Relaxed structures from a DFT study of a free-standing (011) film of 8 cation layers cut from polar orthorhombic (Pca21) ZrO2; polar axis c, with 1 NH3 taken up on each face per 38 Å² cell

They can include metastable forms, forms that only their symmetry keeps from distorting, and reference structures, such as a clean host or a free molecule. Many lattices were held, and may come from another functional. Learned potentials proposed many of the starting structures, and made any amorphous part.

A film (6 H, 2 N, 32 O and 16 Zr atoms), relaxed in r2SCAN+rVV10:
56
Lattice="5.2732 0 0 0 7.1749 0 0 0 31.6" pbc="T T F"
H 5.154 5.769 7.014
H 4.186 7.094 6.983
N 4.76 6.509 7.582
H 3.738 5.136 8.763
O 4.199 1.715 9.278
O 1.478 1.753 9.289
Zr 0.227 0.086 9.406
O 3.683 4.522 9.526
O 1.042 5.256 9.6
Zr 0.244 3.345 9.799
Zr 2.913 1.636 10.918
O 4.105 6.912 10.926
O 1.484 0.054 11.206
Zr 2.524 5.389 11.191
O 1.752 3.376 11.363
O 4.491 2.947 11.458
O 3.834 5.146 12.825
Zr 5.134 7.062 12.92
O 3.384 1.109 12.991
O 1.228 5.391 12.955
Zr 0.184 3.576 13.18
O 0.784 1.583 13.462
O 4.178 3.352 14.707
Zr 2.839 5.242 14.747
Zr 2.548 1.712 14.804
O 1.574 3.587 14.784
O 4.567 6.551 14.828
O 1.906 6.942 15.243
O 3.805 1.556 16.459
O 1.186 1.787 16.577
Zr 5.147 3.409 16.701
O 3.411 4.731 16.668
Zr 0.129 7.156 16.651
O 0.772 5.181 16.996
O 4.065 6.936 18.232
O 1.415 0.016 18.419
Zr 2.764 1.641 18.36
Zr 2.448 5.354 18.387
O 4.524 2.852 18.539
O 1.809 3.371 18.775
O 3.844 5.072 19.907
O 1.236 5.389 20.249
Zr 5.055 7.013 20.19
O 3.339 1.094 20.286
Zr 0.133 3.513 20.425
O 0.74 1.544 20.732
Zr 2.816 5.162 21.72
O 3.947 3.357 21.841
O 4.446 6.371 21.99
Zr 2.493 1.802 22.079
O 1.461 3.594 22.081
O 1.819 6.856 22.577
H 0.849 6.725 22.68
N 3.191 1.641 24.001
H 3.832 2.292 24.437
H 3.03 0.856 24.617

A film (6 H, 2 N, 32 O and 16 Zr atoms), relaxed in r2SCAN+rVV10:
56
Lattice="5.2732 0 0 0 7.1749 0 0 0 31.3" pbc="T T F"
H 5.152 5.768 7.039
H 4.185 7.093 7.004
N 4.756 6.508 7.606
H 3.728 5.132 8.79
O 4.19 1.714 9.303
O 1.469 1.751 9.316
Zr 0.216 0.083 9.433
O 3.673 4.519 9.553
O 1.032 5.254 9.628
Zr 0.234 3.344 9.827
Zr 2.902 1.633 10.941
O 4.094 6.91 10.95
O 1.473 0.053 11.233
Zr 2.514 5.388 11.22
O 1.741 3.373 11.392
O 4.479 2.944 11.485
O 3.825 5.146 12.85
Zr 5.124 7.059 12.949
O 3.374 1.103 13.016
O 1.22 5.39 12.981
Zr 0.175 3.576 13.203
O 0.772 1.582 13.49
O 4.161 3.351 14.723
Zr 2.537 1.712 14.826
O 1.556 3.588 14.814
Zr 2.829 5.242 14.775
O 4.564 6.538 14.856
O 1.899 6.942 15.267
O 3.806 1.55 16.468
O 1.189 1.788 16.606
Zr 5.14 3.407 16.709
O 3.403 4.723 16.694
Zr 0.129 7.152 16.682
O 0.767 5.174 17.029
O 4.053 6.936 18.252
O 1.415 0.009 18.439
Zr 2.762 1.641 18.369
Zr 2.45 5.351 18.419
O 4.538 2.83 18.547
O 1.819 3.371 18.82
O 3.87 5.048 19.911
Zr 5.037 6.997 20.215
O 3.342 1.121 20.296
O 1.253 5.402 20.31
Zr 0.144 3.488 20.441
O 0.753 1.506 20.761
Zr 2.823 5.118 21.744
O 3.98 3.351 21.867
O 4.392 6.403 21.991
Zr 2.503 1.76 22.09
O 1.474 3.538 22.091
N 1.837 6.805 22.833
H 0.826 6.68 22.942
H 2.237 6.928 23.764
O 3.135 1.708 23.983
H 3.824 2.299 24.296

A film (6 H, 2 N, 32 O and 16 Zr atoms), relaxed in r2SCAN+rVV10:
56
Lattice="5.2732 0 0 0 7.1749 0 0 0 32.1" pbc="T T F"
H 1.474 6.901 7.016
H 0.165 0.57 7.599
H 0.157 6.086 7.622
N 0.738 6.914 7.709
O 2.349 1.564 9.693
O 2.348 5.107 9.692
O 5.146 1.593 9.752
O 5.144 5.077 9.75
Zr 1.201 3.336 10.13
Zr 1.218 6.924 10.051
Zr 3.782 1.544 11.244
Zr 3.782 5.126 11.242
O 2.646 3.336 11.54
O 2.674 6.923 11.478
O 5.2 6.922 11.626
O 5.184 3.336 11.68
O 4.143 1.531 13.391
O 4.146 5.14 13.392
O 1.415 1.541 13.526
O 1.416 5.132 13.522
Zr 0.382 3.337 13.749
Zr 0.375 6.925 13.724
Zr 2.905 1.539 15.038
Zr 2.907 5.135 15.032
O 1.865 3.338 15.257
O 1.85 6.922 15.258
O 4.399 6.927 15.339
O 4.405 3.33 15.351
O 3.431 1.541 17.114
O 3.431 5.133 17.109
O 0.724 1.543 17.215
O 0.692 5.123 17.202
Zr 4.942 3.318 17.423
Zr 4.948 6.935 17.401
Zr 2.181 5.127 18.709
Zr 2.212 1.527 18.775
O 1.168 3.327 18.941
O 1.16 6.925 18.936
O 3.735 6.968 19.045
O 3.698 3.301 19.059
O 2.738 5.19 20.724
O 0.022 5.137 20.82
O 2.697 1.421 20.908
O 5.216 1.626 20.959
Zr 4.13 3.385 21.15
Zr 4.266 6.947 21.126
Zr 1.472 5.137 22.295
Zr 1.407 1.772 22.495
O 2.756 3.422 22.619
O 0.55 6.961 22.591
O 0.253 3.476 22.748
O 3.156 6.435 22.859
H 3.001 7.114 23.591
N 2.134 1.207 24.429
H 2.684 1.873 24.962
H 1.629 0.62 25.084
